Relaxed surfaces of CsTiW8Nb2N44Si22 (Pm)

Miller indices refer to the conventional cell with roughly a = 7.7 Å, b = 13.0 Å, c = 10.5 Å, beta = 93.0°. A slab's termination, or an adsorbate's site, needn't be the most stable one. Unless it was free, the lattice is the bulk crystal's, which may come from another functional.

A (010) slab (1 Cs, 44 N, 2 Nb, 22 Si, 1 Ti and 8 W atoms), relaxed in r2SCAN with the first 33 atoms held:
78
Lattice="7.6964 0 0 -0.5475 10.4733 0 0 0 26.3775" pbc="T T F"
Ti 7.683 0.015 11.687
W 2.771 0.936 11.687
W 5.489 1.921 11.687
W 0.544 2.866 11.687
W 3.264 3.771 11.687
Nb 6.072 4.748 11.687
W 1.113 5.717 11.687
Nb 3.845 6.682 11.687
W 6.591 7.619 11.687
W 1.663 8.584 11.687
W 4.4 9.521 11.687
N 4.408 0.634 12.935
N 7.142 1.599 12.908
N 2.184 2.516 12.937
N 4.913 3.468 12.936
N 0.036 4.439 12.944
N 2.735 5.36 12.937
N 5.52 6.37 12.942
N 0.554 7.314 12.928
N 3.291 8.288 12.941
N 6.045 9.204 12.908
N 1.119 10.158 12.907
Si 7.142 1.593 14.619
Si 6.045 9.201 14.619
Si 1.105 10.156 14.622
Si 4.395 0.636 14.668
Si 2.197 2.538 14.674
Si 4.944 3.494 14.661
Si 0.007 4.445 14.669
Si 2.752 5.388 14.664
Si 5.503 6.35 14.657
Si 0.555 7.296 14.659
Si 3.302 8.254 14.664
N 6.048 0.319 8.233
N 1.093 1.266 8.23
N 3.845 2.219 8.214
N 6.596 3.174 8.228
N 1.654 4.119 8.201
N 4.402 5.08 8.222
N 7.156 6.032 8.215
N 2.203 6.982 8.228
N 4.951 7.942 8.216
N 0.002 8.889 8.237
N 2.747 9.844 8.215
Si 4.398 0.635 8.699
Si 7.144 1.588 8.733
Si 2.195 2.534 8.695
Si 4.945 3.492 8.708
Si 0.007 4.444 8.701
Si 2.752 5.389 8.707
Si 5.504 6.352 8.712
Si 0.554 7.301 8.709
Si 3.303 8.257 8.704
Si 6.049 9.206 8.731
Si 1.1 10.157 8.729
N 4.405 0.636 10.445
N 2.186 2.519 10.443
N 4.912 3.468 10.442
N 0.038 4.44 10.435
N 2.735 5.36 10.441
N 5.521 6.369 10.436
N 3.29 8.288 10.438
N 7.14 1.605 10.467
N 0.556 7.311 10.451
N 6.04 9.199 10.466
N 1.122 10.158 10.467
N 6.057 0.317 15.195
N 1.086 1.257 15.197
N 3.845 2.215 15.196
N 6.597 3.167 15.183
N 1.653 4.115 15.204
N 4.402 5.08 15.181
N 7.156 6.034 15.191
N 2.202 6.984 15.177
N 4.955 7.948 15.195
N -0.001 8.899 15.19
N 2.743 9.846 15.201
Cs 7.674 0.002 17.861

A (010) slab (2 Cs, 88 N, 4 Nb, 44 Si, 2 Ti and 16 W atoms), relaxed in r2SCAN:
156
Lattice="10.4876 0 0 0.8036 15.3718 0 0 0 29.3815" pbc="T T F"
Cs 10.47 0.009 8.451
N 6.052 0.224 11.208
N 3.219 0.931 11.221
N 0.401 1.618 11.216
N 8.078 2.32 11.208
N 5.244 3.021 11.218
N 2.415 3.726 11.204
N 10.089 4.422 11.2
N 7.259 5.117 11.219
N 4.43 5.817 11.192
N 1.61 6.527 11.214
N 9.278 7.219 11.221
N 6.455 7.911 11.202
N 3.631 8.621 11.212
N 0.807 9.319 11.216
N 8.476 10.017 11.2
N 5.647 10.714 11.209
N 2.818 11.422 11.201
N 10.492 12.125 11.203
N 7.661 12.812 11.217
N 4.827 13.508 11.192
N 2.002 14.222 11.213
N 9.689 14.909 11.221
Si 6.454 1.859 11.731
Si 3.631 2.568 11.725
Si 0.807 3.267 11.715
Si 8.474 3.959 11.715
Si 5.64 4.657 11.717
Si 2.819 5.363 11.698
Si 10.488 6.058 11.725
Si 7.664 6.752 11.709
Si 4.84 7.448 11.701
Si 2.018 8.155 11.726
Si 9.681 8.851 11.726
Si 6.86 9.544 11.712
Si 4.034 10.25 11.71
Si 1.209 10.945 11.706
Si 8.873 11.641 11.713
Si 6.041 12.341 11.715
Si 3.224 13.043 11.713
Si 8.059 14.436 11.729
Si 5.241 15.132 11.719
Si 1.622 0.471 11.783
Si 9.272 1.171 11.782
Si 10.887 13.734 11.778
N 6.476 1.838 13.442
N 3.608 2.595 13.447
N 0.805 3.244 13.446
N 8.506 3.962 13.438
N 5.612 4.672 13.442
N 2.805 5.367 13.437
N 7.672 6.747 13.444
N 4.834 7.416 13.428
N 6.875 9.528 13.427
N 4.011 10.287 13.435
N 1.208 10.945 13.44
N 8.909 11.659 13.435
N 6.014 12.364 13.438
N 3.2 13.063 13.445
N 5.233 15.105 13.439
N 1.623 0.47 13.486
N 9.278 1.167 13.486
N 10.486 6.032 13.453
N 2.034 8.158 13.452
N 9.674 8.862 13.452
N 10.891 13.731 13.485
N 8.081 14.438 13.456
Ti 0.015 0.01 14.719
W 7.666 0.705 14.704
Nb 4.828 1.375 14.698
W 2.033 2.105 14.702
W 9.68 2.795 14.7
Nb 6.873 3.498 14.695
W 3.998 4.227 14.693
W 1.192 4.871 14.682
W 8.887 5.579 14.681
W 6.052 6.277 14.687
W 3.234 6.993 14.679
Ti 0.417 7.696 14.663
W 8.068 8.391 14.677
Nb 5.23 9.061 14.683
W 2.435 9.791 14.68
W 10.082 10.481 14.681
Nb 7.274 11.184 14.686
W 4.4 11.913 14.689
W 1.594 12.557 14.699
W 9.289 13.265 14.7
W 6.454 13.963 14.694
W 3.635 14.679 14.702
N 1.632 0.472 15.929
N 9.272 1.176 15.93
N 3.609 2.602 15.947
N 0.807 3.26 15.942
N 8.508 3.973 15.946
N 5.612 4.678 15.943
N 2.798 5.377 15.937
N 10.489 6.046 15.897
N 7.679 6.752 15.926
N 4.831 7.419 15.942
N 2.025 8.156 15.895
N 9.68 8.853 15.896
N 6.878 9.524 15.94
N 4.01 10.281 15.934
N 1.207 10.93 15.936
N 8.907 11.648 15.944
N 6.014 12.358 15.939
N 3.206 13.053 15.944
N 10.888 13.717 15.928
N 8.073 14.433 15.938
N 6.473 1.842 15.954
N 5.236 15.102 15.954
Si 10.485 6.048 17.603
Si 2.024 8.157 17.599
Si 9.674 8.857 17.599
Si 1.616 0.469 17.655
Si 9.279 1.165 17.656
Si 6.458 1.858 17.67
Si 3.632 2.565 17.672
Si 0.807 3.259 17.676
Si 8.472 3.956 17.669
Si 5.639 4.655 17.667
Si 2.822 5.357 17.669
Si 7.657 6.75 17.653
Si 4.839 7.446 17.663
Si 6.856 9.545 17.651
Si 4.033 10.254 17.656
Si 1.209 10.953 17.666
Si 8.876 11.645 17.666
Si 6.042 12.343 17.665
Si 3.221 13.049 17.683
Si 10.89 13.743 17.657
Si 8.066 14.438 17.673
Si 5.242 15.133 17.68
N 6.053 0.225 18.18
N 3.229 0.935 18.169
N 0.405 1.633 18.166
N 8.074 2.331 18.181
N 5.245 3.028 18.173
N 2.416 3.736 18.181
N 10.09 4.439 18.179
N 7.26 5.126 18.165
N 4.425 5.822 18.19
N 1.601 6.536 18.168
N 9.287 7.223 18.161
N 6.454 7.91 18.174
N 3.621 8.617 18.16
N 0.803 9.304 18.166
N 8.48 10.005 18.173
N 5.646 10.707 18.164
N 2.817 11.412 18.177
N 10.49 12.108 18.181
N 7.661 12.803 18.162
N 4.832 13.502 18.19
N 2.012 14.212 18.168
N 9.68 14.905 18.161
Cs 10.872 7.695 20.93
